Relaxed point defects in AlSiCN (P3m1)

Each is one defect in a periodic cell, named by the atoms that it adds and removes. Nearby atoms may have rearranged, and its site needn't be the most stable one. Unless it was free, the lattice is the bulk crystal's, which may come from another functional.

Mg in place of one Al atom (Al15C16MgN16Si16, charge +1), relaxed in r2SCAN:
64
Lattice="7.7266 2.6766 -5.022 -1.5453 8.0298 -5.022 7.7266 2.6766 5.022" pbc="T T T"
Mg 6.183 10.7 -10.013
Si 4.612 9.821 -7.608
Si 7.745 9.818 -7.608
C 4.638 8.005 -6.999
C 7.727 8.003 -6.996
C 6.183 10.69 -7.026
C 9.284 10.701 -6.996
Al 3.093 5.345 -4.999
Al 6.185 5.358 -5.007
Al 9.266 5.351 -5.008
Al 1.554 8.01 -5.007
Al 4.638 8.026 -5.01
Al 7.733 8.014 -5.005
Al 6.182 10.696 -5.002
Al 9.283 10.698 -5.006
Al 12.356 10.704 -5.006
N 4.638 4.454 -4.362
N 3.111 7.131 -4.362
N 6.176 7.149 -4.36
N 9.289 7.14 -4.362
N 4.618 9.804 -4.384
N 7.746 9.797 -4.386
N 10.819 9.789 -4.362
N 7.724 4.583 -4.328
N 0.112 7.067 -4.328
N 12.253 12.423 -4.327
Si 1.542 4.467 -2.576
Si 4.632 4.471 -2.571
Si 7.721 4.5 -2.586
Si 10.816 4.471 -2.572
Si 12.36 7.148 -2.57
Si 3.094 7.154 -2.574
Si 6.178 7.153 -2.573
Si 9.271 7.15 -2.576
Si 4.644 9.834 -2.586
Si 7.716 9.831 -2.588
Si 10.815 9.824 -2.576
Si 13.907 9.827 -2.576
C 6.184 10.695 -2.097
C 1.541 2.661 -1.988
C 4.625 2.671 -1.975
C 3.088 5.344 -1.99
C 6.17 5.346 -1.973
C 9.281 5.344 -1.975
C 12.365 5.341 -1.989
C 4.639 8.022 -1.987
C 7.73 8.016 -1.992
C 10.819 8.016 -1.977
C 13.907 8.017 -1.99
C 9.274 10.692 -1.991
Al 4.627 2.67 0.014
Al 3.095 5.344 0.008
Al 9.27 5.342 0.013
Al 12.355 5.335 0.016
Al 6.177 5.352 0.015
Al 7.74 8.023 0.014
N 7.721 4.469 0.638
N 3.087 1.775 0.66
N 4.634 4.455 0.662
N 10.799 4.451 0.661
N 6.183 7.136 0.657
N 9.282 7.115 0.659
Si 7.722 4.458 2.437
Si 10.81 4.472 2.45

Mg in place of one Al atom (Al38C39MgN39Si39, charge -1), relaxed in r2SCAN:
156
Lattice="10.8173 2.6766 5.022 6.1813 5.3532 -10.0441 -1.5453 8.0298 10.0441" pbc="T T T"
Mg 6.18 5.353 -10.03
Si 6.179 7.159 -7.605
C 6.181 5.354 -7.06
Al 6.178 5.355 -5.055
Al 9.272 5.355 -5.021
Al 7.723 8.03 -5.024
Al 10.806 8.032 -5.025
Al 13.9 8.019 -5.021
N 4.637 4.464 -4.378
N 7.72 4.466 -4.378
N 6.177 7.135 -4.377
N 9.264 7.139 -4.371
N 12.336 7.143 -4.372
Si 4.638 4.463 -2.57
Si 7.722 4.465 -2.571
Si 6.178 7.135 -2.569
Si 9.267 7.14 -2.566
Si 12.356 7.144 -2.565
Si 15.434 7.129 -2.583
Si 4.637 9.819 -2.564
Si 7.721 9.817 -2.564
Si 10.811 9.817 -2.562
Si 13.907 9.814 -2.561
C 4.635 2.68 -2.004
C 3.093 5.354 -2.005
C 6.18 5.354 -2.001
C 9.267 5.355 -2.01
C 12.363 5.356 -2.009
C 4.636 8.03 -2.004
C 7.721 8.029 -2.004
C 10.807 8.033 -2
C 13.896 8.034 -1.991
C 6.181 10.706 -2.007
C 9.267 10.709 -2
C 12.356 10.709 -2.004
Al 1.538 2.686 0.002
Al 4.63 2.674 0.001
Al 3.096 5.359 -0.003
Al 6.183 5.352 0
Al 9.274 5.354 -0.007
Al 12.365 5.359 -0.008
Al 4.638 8.038 0
Al 7.728 8.025 -0.001
Al 10.816 8.03 0.001
Al 13.906 8.035 -0.001
Al 6.193 10.709 0.003
Al 9.267 10.709 0.006
Al 12.36 10.705 -0.001
Al 15.449 10.71 -0.002
N 1.56 4.481 0.648
N 4.638 4.462 0.647
N 7.728 4.462 0.643
N 10.82 4.484 0.625
N 3.095 7.141 0.646
N 6.181 7.135 0.648
N 9.271 7.136 0.647
N 12.363 7.143 0.649
N 12.366 12.486 0.649
N 15.455 12.492 0.647
N 3.09 1.785 0.651
N 4.637 9.814 0.652
N 7.735 9.793 0.651
N 10.816 9.814 0.65
N 13.906 9.817 0.652
N 6.293 12.428 0.682
N 9.295 12.493 0.653
Si 10.819 4.452 2.443
Si 6.2 12.482 2.44
Si 3.089 1.785 2.46
Si 6.185 1.788 2.458
Si 1.55 4.462 2.455
Si 4.637 4.462 2.457
Si 7.73 4.46 2.457
Si 3.092 7.139 2.455
Si 6.181 7.136 2.458
Si 9.272 7.132 2.458
Si 12.363 7.135 2.458
Si 4.636 9.818 2.461
Si 7.725 9.809 2.458
Si 10.817 9.812 2.46
Si 13.908 9.815 2.458
Si 9.278 12.497 2.461
Si 12.368 12.492 2.46
C 1.552 2.683 3.03
C 4.637 2.68 3.018
C 7.728 2.678 3.012
C 3.095 5.357 3.021
C 6.182 5.353 3.019
C 9.272 5.352 3.012
C 12.363 5.355 3.013
C 1.546 8.024 3.015
C 4.636 8.027 3.019
C 7.726 8.024 3.021
C 10.818 8.027 3.02
C 3.088 10.697 3.03
C 6.183 10.696 3.032
C 9.272 10.706 3.018
C 12.363 10.703 3.021
C 7.737 13.388 3.032
C 10.825 13.386 3.023
C 13.909 13.382 3.014
Al 0.003 5.35 5.013
Al 3.088 5.355 5.023
Al 6.184 5.351 5.023
Al 9.276 5.361 5.022
Al 1.547 8.028 5.015
Al 4.634 8.032 5.02
Al 7.72 8.037 5.023
Al 10.814 8.023 5.028
Al 3.087 10.705 5.02
Al 6.177 10.709 5.023
Al 9.269 10.707 5.022
Al 12.357 10.699 5.024
Al 10.819 13.386 5.029
Al 13.895 13.384 5.024
N 1.546 4.459 5.671
N 4.632 4.463 5.672
N 7.723 4.462 5.674
N 10.816 4.59 5.703
N 3.093 7.139 5.67
N 6.176 7.139 5.67
N 9.255 7.154 5.671
N 1.543 9.814 5.668
N 4.633 9.814 5.673
N 7.722 9.821 5.674
N 10.811 9.81 5.672
N 9.27 12.489 5.674
N 12.352 12.469 5.671
N 13.795 15.103 5.703
Si -0.008 7.143 7.467
Si 3.086 7.142 7.481
Si 6.177 7.14 7.479
Si 9.263 7.139 7.477
Si 1.542 9.814 7.48
Si 4.634 9.817 7.479
Si 7.726 9.819 7.484
Si 10.813 9.813 7.483
Si 9.272 12.489 7.484
Si 12.363 12.487 7.478
C 1.545 8.032 8.036
C 4.634 8.034 8.043
C 7.719 8.033 8.039
C 10.816 8.025 8.034
C 6.176 10.712 8.036
C 9.262 5.36 8.052
C 9.271 10.707 8.053
Al 1.551 8.019 10.047
Al 4.644 8.031 10.045
Al 7.726 8.027 10.039
Al 6.178 10.706 10.038
Al 9.273 10.706 10.077
N 4.633 9.816 10.69
N 7.706 9.803 10.67
N 10.837 9.801 10.671
Si 7.736 9.819 12.488
C 9.273 10.707 12.941
